Relaxed structures: amorphous Ca65Zr21Mg9Pd5

A learned potential made each cell by melting and quenching, and DFT then relaxed it at 0 K.

A cell of the glass, with its volume free (65 Ca, 9 Mg, 5 Pd and 21 Zr atoms), relaxed in r2SCAN:
100
Lattice="15.2569 0 0 0 15.2569 0 0 0 15.2569" pbc="T T T"
Mg 4.618 12.041 0.2
Ca 7.946 13.509 0.365
Ca 1.259 10.685 0.547
Ca 9.202 4.646 0.618
Zr 2.124 14.101 0.654
Zr 3.962 1.375 1.025
Ca 2.28 4.713 0.976
Zr 1.024 1.579 1.104
Ca 3.667 8.339 1.716
Ca 13.177 3.673 1.945
Ca 11.621 7.146 1.898
Ca 11.572 13.634 1.88
Ca 9.675 10.531 2.096
Zr 5.269 14.295 2.28
Ca 5.731 4.239 2.366
Mg 13.965 0.478 2.463
Ca 8.565 1.328 2.514
Zr 0.182 12.986 2.708
Ca 0.014 7.293 2.841
Ca 7.577 7.463 2.754
Zr 3.057 12.287 2.854
Ca 6.181 11.042 3.246
Pd 3.297 2.895 3.307
Zr 2.34 0.033 3.412
Ca 13.162 10.404 3.386
Zr 0.801 3.028 3.929
Zr 5.475 1.147 4.235
Ca 9.504 4.594 4.276
Mg 2.723 5.466 4.256
Zr 1.353 10.389 4.259
Zr 13.422 13.399 4.735
Ca 11.64 1.282 4.803
Ca 7.972 13.91 4.957
Ca 4.495 8.175 5.125
Pd 3.963 11.024 5.124
Ca 10.458 8.245 5.176
Zr 15.085 0.621 5.26
Pd 13.59 8.457 5.297
Zr 4.461 13.82 5.307
Ca 13.267 5.415 5.443
Zr 1.272 13.266 5.733
Mg 8.223 1.948 5.937
Zr 2.859 1.233 6.054
Ca 5.219 4.052 6.159
Ca 0.834 7.659 6.423
Zr 14.482 10.909 6.428
Ca 11.009 11.76 6.413
Ca 6.93 10.404 6.999
Zr 5.58 0.79 7.079
Mg 2.427 10.596 7.201
Ca 7.684 6.73 7.275
Zr 13.788 13.981 7.285
Ca 1.436 4.177 7.363
Pd 4.69 12.182 7.516
Ca 13.578 2.292 7.797
Ca 10.4 4.149 7.856
Ca 12.458 8.294 8.003
Zr 0.835 0.179 8.127
Ca 10.4 15.156 8.099
Zr 3.445 14.324 8.361
Ca 3.999 7.775 8.621
Mg 0.729 12.452 8.888
Ca 6.971 13.539 8.857
Ca 7.615 2.183 9.322
Mg 13.147 11.42 9.329
Ca 3.71 2.352 9.407
Ca 0.632 9.057 9.855
Ca 9.777 11.013 9.974
Ca 13.872 5.538 10.069
Ca 3.887 11.376 10.15
Ca 5.916 5.23 10.338
Ca 9.899 6.715 10.422
Ca 13.321 14.469 10.706
Ca 0.562 2.171 10.913
Ca 6.81 8.762 11.044
Mg 1.707 14.354 11.003
Ca 11.756 2.586 11.114
Ca 2.167 5.764 11.203
Ca 5.115 0.089 11.636
Ca 12.648 9 11.734
Ca 9.161 15.118 11.874
Ca 8.623 3.92 12.408
Ca 0.087 11.633 12.402
Ca 6.67 12.233 12.572
Ca 3.485 9.101 13.016
Mg 3.149 12.849 13.138
Ca 3.921 3.339 13.252
Ca 10.931 12.309 13.375
Ca 12.034 5.556 13.571
Zr 2.3 0.568 13.7
Ca 14.897 3.357 13.907
Ca 9.632 8.314 13.905
Ca 0.127 7.386 14.01
Ca 6.006 6.211 14.2
Ca 14.376 14.604 14.436
Pd 4.813 14.663 14.536
Ca 6.864 1.599 14.594
Ca 11.134 1.449 14.776
Ca 6.693 9.687 15.108
Ca 13.025 10.125 15.231

A cell of the glass, with its volume free (65 Ca, 9 Mg, 5 Pd and 21 Zr atoms), relaxed in r2SCAN:
100
Lattice="15.233 0 0 0 15.233 0 0 0 15.233" pbc="T T T"
Ca 13.38 8.291 0.141
Ca 3.429 4.73 0.807
Ca 13.791 14.312 0.765
Ca 7.588 5.437 0.962
Ca 0.962 2.098 1.227
Ca 12.118 2.288 1.229
Ca 8.29 1.451 1.254
Ca 1.43 10.824 1.259
Ca 5.264 12.475 1.442
Ca 9.172 12.903 1.603
Ca 9.598 9.157 1.677
Ca 4.426 1.124 1.767
Ca 5.305 8.472 1.784
Ca 10.976 5.646 2.003
Ca 14.597 5.212 2.11
Ca 12.895 11.282 2.265
Ca 1.778 7.682 3.079
Ca 1.409 14.109 3.418
Ca 5.527 4.265 3.725
Ca 11.171 15.003 3.892
Mg 2.004 4.356 4.012
Ca 13.259 7.877 4.278
Ca 7.12 10.919 4.345
Ca 3.626 11.075 4.332
Ca 14.186 2.118 4.45
Ca 6.775 15.087 4.369
Ca 8.956 3.101 4.452
Ca 8.255 7.24 4.469
Mg 0.26 10.492 4.462
Pd 14.642 5.095 5.123
Ca 10.666 10.865 5.109
Zr 4.281 7.167 5.314
Zr 3.304 1.837 5.403
Ca 11.851 4.786 5.713
Ca 13.756 12.969 5.731
Zr 3.71 14.241 5.904
Zr 1.252 6.684 6.244
Pd 6.855 12.994 6.281
Zr 3.714 4.489 6.528
Zr 2.287 9.303 6.568
Zr 0.999 0.257 6.659
Mg 6.186 2.675 6.739
Zr 0.924 3.351 6.867
Zr 5.306 9.312 7.043
Mg 14.187 9.369 7.039
Zr 1.603 12.272 7.079
Ca 9.446 14.234 7.087
Ca 6.961 6.073 7.479
Zr 4.686 12.072 7.467
Ca 10.879 7.869 7.611
Zr 13.574 2.635 7.958
Zr 14.334 5.722 8.02
Ca 8.058 10.911 7.97
Mg 12.607 15.028 8.068
Ca 9.827 2.592 8.158
Zr 3.747 7.281 8.201
Ca 6.15 15.1 8.315
Zr 3.002 1.97 8.405
Ca 11.896 11.563 8.588
Pd 14.902 13.585 8.58
Zr 2.973 14.247 8.74
Mg 2.001 5.043 9.115
Zr 0.873 8.115 9.126
Zr 3.125 10.205 9.285
Mg 15.097 11.037 9.373
Zr 0.395 0.79 9.541
Pd 10.453 15.193 9.694
Ca 5.143 4.128 10.044
Zr 14.907 3.593 10.21
Ca 11.903 5.351 10.258
Ca 6.016 8.72 10.404
Ca 9.533 9.195 10.862
Ca 5.437 12.402 10.853
Ca 8.337 5.452 11.036
Ca 9.163 12.98 10.987
Ca 8.143 1.343 11.125
Ca 12.074 1.852 11.073
Zr 0.046 6.166 11.105
Ca 13.157 8.84 11.093
Ca 13.075 13.681 11.103
Mg 3.043 7.224 11.224
Ca 1.578 12.893 11.258
Ca 3.742 0.758 11.619
Mg 1.128 9.471 11.781
Ca 2.222 3.991 12.551
Ca 0.04 1.061 13.067
Ca 5.569 6.75 13.422
Ca 3.779 10.413 13.527
Ca 13.614 4.636 13.7
Ca 10.189 7.206 13.747
Ca 14.673 11.534 13.712
Ca 5.845 2.922 13.846
Ca 9.848 3.524 13.765
Ca 7.462 10.402 13.946
Ca 11.123 11.163 13.887
Ca 6.635 14.338 13.909
Ca 10.622 14.984 13.88
Ca 1.502 7.387 14.319
Pd 3.046 1.844 14.433
Ca 2.515 14.122 14.729

A cell of the glass, with its volume free (65 Ca, 9 Mg, 5 Pd and 21 Zr atoms), relaxed in r2SCAN:
100
Lattice="15.1863 0 0 0 15.1863 0 0 0 15.1863" pbc="T T T"
Ca 4.592 9.609 0.149
Ca 12.018 13.781 0.072
Ca 3.229 3.793 0.439
Ca 13.298 9.968 0.927
Zr 2.62 0.445 1.096
Ca 12.156 2.215 1.08
Ca 7.772 8.81 1.528
Ca 8.811 15.064 1.485
Ca 9.725 5.105 1.569
Ca 13.53 6.023 1.641
Zr 3.802 12.623 1.715
Mg 1.468 9.042 1.993
Zr 5.36 14.991 2.315
Ca 6.848 3.042 2.373
Mg 1.523 5.926 2.542
Zr 6.728 11.977 2.548
Ca 14.866 13.849 2.529
Ca 4.775 6.393 2.84
Ca 10.378 11.791 2.88
Ca 0.42 2.605 3.142
Zr 3.675 2.361 3.438
Ca 10.968 8.119 3.396
Zr 4.504 10.045 3.447
Zr 1.899 11.544 3.828
Zr 2.742 14.772 3.977
Ca 11.507 0.044 4.308
Ca 11.498 4.182 4.518
Ca 14.033 9.881 4.497
Zr 4.881 12.825 4.506
Mg 2.174 8.222 4.744
Mg 8.012 13.801 4.74
Ca 8.125 6.046 4.751
Ca 7.623 9.844 5.001
Pd 0.415 0.132 5.192
Zr 2.659 4.942 5.299
Zr 5.404 0.452 5.509
Zr 5.342 3.614 5.502
Ca 14.492 6.212 5.483
Ca 8.581 2.157 5.806
Pd 3.779 10.353 5.965
Zr 2.649 1.929 6.251
Ca 14.005 2.22 6.325
Ca 14.113 13.112 6.297
Ca 5.029 7.586 6.448
Zr 2.341 12.895 6.352
Ca 10.351 11.84 6.687
Mg 1.15 10.21 6.844
Ca 10.9 7.765 7.059
Ca 6.056 12.026 7.193
Mg 0.92 4.098 7.806
Zr 0.905 0.086 8.019
Zr 5.611 2.067 8.016
Zr 3.951 4.499 7.977
Ca 1.897 7.261 8.027
Zr 3.89 14.663 8.142
Ca 11.17 4.16 8.239
Ca 7.356 5.134 8.15
Ca 7.804 14.676 8.241
Ca 11.418 0.345 8.252
Ca 13.53 10.265 8.615
Ca 7.852 9.117 8.888
Ca 3.896 10.273 8.911
Zr 1.521 12.508 9.152
Zr 2.833 2.07 9.342
Ca 13.889 6.437 9.415
Ca 14.572 2.332 10.239
Ca 8.693 2.28 10.329
Ca 13.908 13.747 10.272
Ca 10.279 12.276 10.434
Pd 3.779 12.889 10.525
Zr 1.86 14.998 10.839
Mg 5.188 0.265 10.888
Ca 4.758 7.298 10.868
Ca 11.108 8.605 10.939
Ca 6.501 12.29 10.895
Ca 1.046 9.409 11.141
Ca 1.747 5.012 11.245
Ca 5.371 3.626 11.379
Ca 8.545 5.975 11.411
Ca 11.862 4.573 11.929
Pd 1.145 12.491 11.944
Ca 11.853 0.9 12.327
Mg 3.823 10.752 12.303
Ca 13.446 11.256 12.618
Ca 7.288 9.227 12.715
Ca 8.559 14.72 12.68
Mg 2.62 1.947 12.864
Ca 13.977 7.246 13.28
Ca 3.576 13.787 13.454
Ca 0.066 14.848 13.8
Ca 9.182 3.086 14.008
Ca 14.825 3.57 14.186
Ca 9.873 11.164 14.232
Ca 2.284 7.155 14.341
Ca 5.704 1.351 14.412
Ca 10.553 7.413 14.408
Ca 6.342 5.854 14.504
Ca 6.534 12.582 14.664
Pd 11.913 4.761 14.766
Ca 1.267 11.375 14.809

A cell of the glass, with its volume free (65 Ca, 9 Mg, 5 Pd and 21 Zr atoms), relaxed in r2SCAN:
100
Lattice="15.1905 0 0 0 15.1905 0 0 0 15.1905" pbc="T T T"
Ca 7.563 10.996 0.045
Ca 14.719 12.776 0.218
Ca 9.093 7.183 0.581
Zr 4.45 10.302 0.694
Zr 1.886 0.185 0.787
Ca 5.341 1.114 0.836
Ca 11.074 10.728 1.084
Ca 0.689 6.175 1.526
Zr 2.402 12.73 1.583
Zr 1.848 9.827 1.737
Ca 14.333 2.111 1.854
Ca 10.925 3.88 2.269
Ca 4.389 7.268 2.307
Ca 7.059 4.425 2.353
Ca 11.89 14.154 2.375
Ca 2.677 3.22 2.48
Ca 12.511 7.603 2.601
Mg 8.824 12.553 2.946
Ca 5.532 13.248 2.868
Ca 8.563 0.875 2.953
Ca 7.566 9.257 3.225
Zr 0.167 14.19 3.258
Ca 14.263 10.861 3.536
Mg 4.499 10.201 3.895
Zr 2.78 14.987 3.851
Zr 2.16 12.035 4.443
Ca 5.242 1.838 4.737
Ca 14.266 4.891 4.773
Ca 1.633 8.121 4.949
Ca 12.413 1.499 4.994
Mg 0.633 1.794 5.005
Ca 9.879 6.59 5.099
Ca 10.566 10.579 5.051
Ca 5.994 6.044 5.42
Mg 9.837 14.189 5.371
Mg 7.046 12.198 5.648
Ca 8.914 3.092 5.892
Ca 2.517 4.482 5.9
Zr 1.046 14.122 6.18
Ca 13.014 13.21 6.258
Zr 4.129 13.875 6.302
Ca 13.027 8.226 6.625
Ca 7.386 9.121 6.95
Ca 3.905 10.357 7.13
Pd 0.197 3.47 7.339
Ca 7.252 0.072 7.359
Zr 2.47 1.135 7.432
Ca 0.403 10.748 7.53
Ca 12.376 4.281 7.693
Zr 14.647 0.957 7.893
Ca 5.379 3.301 7.97
Ca 11.024 0.707 8.218
Ca 9.385 12.311 8.166
Ca 0.517 6.427 8.442
Ca 4.17 6.998 8.516
Ca 8.307 5.579 8.694
Pd 14.858 13.552 8.728
Zr 2.463 13.223 8.772
Ca 10.297 8.747 9.162
Pd 2.143 8.839 9.167
Ca 5.911 12.43 9.34
Zr 4.339 0.272 9.473
Ca 12.644 11.698 9.644
Ca 2.355 3.518 9.781
Zr 1.416 0.323 10.335
Mg 13.339 14.919 10.647
Ca 7.265 2.162 10.697
Ca 12.712 6.497 10.682
Ca 6.579 8.841 10.684
Zr 3.126 10.883 10.662
Ca 14.256 2.942 10.794
Ca 10.667 3.348 11.09
Ca 0.011 9.377 11.105
Ca 9.951 14.811 11.336
Ca 5.273 5.282 11.517
Mg 0.464 12.69 11.482
Zr 3.485 13.54 11.638
Ca 8.873 11.326 11.828
Zr 3.421 8.468 11.913
Ca 8.777 6.278 12.321
Ca 1.107 6.139 12.406
Ca 6.573 14.268 12.444
Ca 3.7 1.515 12.733
Zr 5.12 10.797 12.939
Ca 11.225 8.906 13.016
Mg 15.086 0.167 13.143
Ca 12.262 12.62 13.104
Pd 8.245 8.907 13.374
Zr 2.192 10.975 13.778
Pd 1.862 13.826 13.804
Ca 12.108 1.333 14.094
Ca 0.832 3.119 14.129
Zr 5.814 8.056 14.066
Ca 8.389 2.91 14.297
Ca 12.592 5.312 14.281
Ca 14.509 9.025 14.723
Mg 4.447 13.301 14.685
Ca 4.268 4.862 14.77
Zr 2.786 8.061 14.776
Ca 9.101 14.241 15.033

A cell of the glass, with its volume free (65 Ca, 9 Mg, 5 Pd and 21 Zr atoms), relaxed in r2SCAN:
100
Lattice="15.2677 0 0 0 15.2677 0 0 0 15.2677" pbc="T T T"
Ca 13.183 5.424 0.118
Ca 0.378 8.341 0.111
Zr 2.826 5.595 0.393
Zr 7.95 5.502 0.467
Ca 14.86 14.979 0.997
Zr 11.835 8.38 1.378
Ca 2.649 11.884 1.395
Zr 2.451 2.66 1.549
Zr 5.385 4.115 1.493
Zr 5.258 1.228 1.581
Ca 13.572 11.465 1.558
Zr 5.639 7.227 1.728
Ca 10.177 13.797 1.693
Ca 11.484 2.055 1.819
Ca 6.189 10.627 1.752
Zr 8.113 2.69 1.881
Zr 8.739 8.108 1.938
Mg 14.694 2.899 1.952
Zr 10.511 5.585 2.164
Pd 7.621 15.214 2.261
Pd 5.153 13.458 2.527
Ca 0.39 5.866 2.817
Zr 2.928 14.916 2.829
Pd 12.867 6.548 3.011
Zr 7.714 5.505 3.43
Ca 2.863 8.564 3.42
Mg 3.497 5.095 3.49
Ca 10.683 10.691 3.904
Pd 9.834 3.664 3.974
Pd 1.164 3.56 4.143
Mg 0.379 0.964 4.19
Zr 3.518 2.111 4.212
Ca 14.113 8.825 4.22
Zr 6.159 3.124 4.269
Ca 7.73 12.821 4.264
Zr 5.72 0.12 4.444
Ca 12.594 14.521 4.483
Ca 9.118 0.927 4.596
Ca 12.897 3.996 4.577
Ca 0.54 12.572 4.671
Ca 4.188 11.831 4.932
Ca 7.188 9.106 4.976
Ca 10.708 7.11 5.163
Mg 1.834 5.778 5.811
Ca 5.208 6.447 5.796
Ca 8.418 4.254 6.502
Ca 2.942 15.036 6.462
Ca 0.606 2.851 6.942
Ca 1.267 9.183 7.046
Ca 12.964 11.251 6.951
Ca 11.362 2.042 7.28
Ca 4.377 3.271 7.282
Ca 10.001 13.505 7.389
Ca 14.238 6.129 7.462
Ca 7.2 1 7.773
Ca 14.44 14.826 7.833
Ca 9.214 9.648 8.035
Ca 6.2 12.745 7.961
Ca 4.827 9.428 8.447
Ca 10.783 5.694 8.822
Ca 2.165 12.332 8.791
Ca 2.851 6.281 9.08
Ca 7.218 6.587 9.181
Ca 12.721 8.649 9.594
Ca 4.06 0.21 10.015
Ca 13.507 3.13 10.035
Ca 14.118 11.936 10.428
Ca 11.57 15.103 10.445
Ca 1.895 3.114 10.58
Ca 9.099 2.795 10.939
Ca 10.509 11.507 10.918
Ca 5.472 3.811 11.095
Ca 7.767 14.123 11.121
Ca 1.813 9.248 11.166
Mg 5.125 7.553 11.537
Mg 9.636 8.192 11.48
Ca 14.914 6.252 11.569
Ca 7.044 10.229 11.559
Ca 0.265 15.168 11.635
Ca 11.485 5.487 12.215
Ca 4.122 12.41 12.155
Mg 2.731 5.912 12.574
Zr 7.955 5.778 12.713
Mg 5.619 0.689 12.857
Ca 12.775 9.352 13.277
Ca 12.651 1.923 13.532
Ca 0.6 11.91 13.666
Ca 12.316 13.402 13.718
Ca 0.641 3.359 14.006
Ca 9.156 0.581 14.189
Zr 6.827 3.023 14.323
Zr 3.994 3.189 14.261
Zr 5.293 6.041 14.253
Ca 3.866 9.089 14.397
Mg 9.984 3.807 14.526
Zr 7.246 8.184 14.454
Ca 2.839 15.192 14.514
Zr 10.062 7.43 14.572
Ca 9.584 10.778 14.865
Ca 6.456 13.59 15.11

A cell of the glass, with its volume free (65 Ca, 9 Mg, 5 Pd and 21 Zr atoms), relaxed in r2SCAN:
100
Lattice="15.2367 0 0 0 15.2367 0 0 0 15.2367" pbc="T T T"
Ca 10.924 8.632 0.064
Zr 14.962 1.197 0.203
Ca 6.744 9.232 0.374
Zr 14.053 4.115 0.536
Zr 12.531 14.517 0.566
Ca 6.009 2.479 0.701
Ca 2.392 3.153 0.849
Ca 14.712 9.348 1.085
Pd 14.09 12.297 1.148
Ca 4.257 12.375 1.133
Ca 8.077 5.875 1.348
Ca 9.436 0.831 1.422
Ca 9.177 12.296 1.404
Mg 10.675 3.882 1.897
Zr 12.741 1.796 2.281
Ca 3.286 8.736 2.364
Ca 12.521 6.566 2.642
Zr 14.805 14.614 2.631
Zr 2.655 0.234 2.899
Ca 4.372 5.28 2.885
Ca 12.31 11.202 2.991
Ca 6.279 14.736 3.07
Zr 0.099 2.293 3.17
Pd 4.408 2.323 3.166
Ca 1.12 11.822 3.238
Ca 0.654 5.681 3.413
Mg 11.487 14.339 3.627
Ca 9.632 8.864 3.802
Ca 6.271 10.692 3.789
Ca 7.047 3.016 4.148
Ca 9.844 5.387 4.754
Zr 2.192 2.833 4.899
Zr 13.102 3.732 4.853
Ca 14.645 8.887 5.005
Ca 6.501 7.248 5.164
Ca 3.851 12.908 5.188
Ca 10.256 1.75 5.348
Ca 9.249 12.288 5.255
Mg 13.833 13.039 5.265
Zr 1.141 15.11 5.328
Zr 13.567 0.897 5.352
Zr 4.201 0.948 5.589
Ca 3.061 9.261 6.028
Ca 4.559 4.269 6.584
Ca 7.244 14.821 6.823
Zr 15.179 2.855 7.046
Ca 1.277 5.948 6.956
Ca 12.496 6.246 7.02
Ca 11.989 10.238 7.063
Ca 11.559 14.137 7.339
Ca 0.555 11.832 7.375
Ca 8.102 4.26 7.631
Zr 2.317 1.56 7.695
Ca 6.209 11.024 7.717
Zr 14.912 15.183 8.085
Zr 12.713 2.336 8.234
Ca 8.792 8.108 8.233
Ca 4.827 7.378 8.542
Ca 3.499 13.921 8.568
Ca 5.491 1.751 9.084
Ca 14.794 8.365 9.145
Mg 14.303 4.764 9.436
Ca 9.687 11.917 9.54
Ca 9.509 1.36 9.631
Ca 2.628 4.019 9.806
Zr 12.695 0.075 10.148
Ca 2.634 10.608 10.124
Zr 15.158 1.884 10.296
Ca 10.643 5.125 10.289
Pd 2.668 0.925 10.393
Ca 13.442 12.048 10.363
Ca 6.9 13.785 10.642
Mg 0.77 14.036 10.79
Ca 6.603 5.24 10.865
Ca 11.371 8.697 11.294
Ca 2.537 7.104 11.434
Ca 6.176 9.37 11.369
Zr 12.487 2.578 11.682
Ca 3.708 13.579 12.301
Ca 14.179 5.764 12.444
Ca 4.677 2.058 12.498
Ca 14.979 9.427 12.759
Ca 10.415 14.627 12.766
Zr 13.756 15.171 12.848
Mg 1.521 1.006 12.876
Mg 1.785 4.003 12.962
Ca 8.599 2.869 13.136
Mg 8.412 7.243 13.097
Ca 8.771 11.099 13.065
Pd 14.629 2.908 13.303
Ca 3.292 9.814 13.933
Ca 12.402 11.755 13.96
Ca 11.169 5.265 14.158
Ca 4.982 5.94 14.164
Ca 6.826 14.359 14.362
Ca 0.804 13.078 14.533
Zr 11.983 1.923 14.592
Mg 3.421 0.136 15.141
Ca 1.324 6.569 15.097
Pd 13.585 6.815 15.143
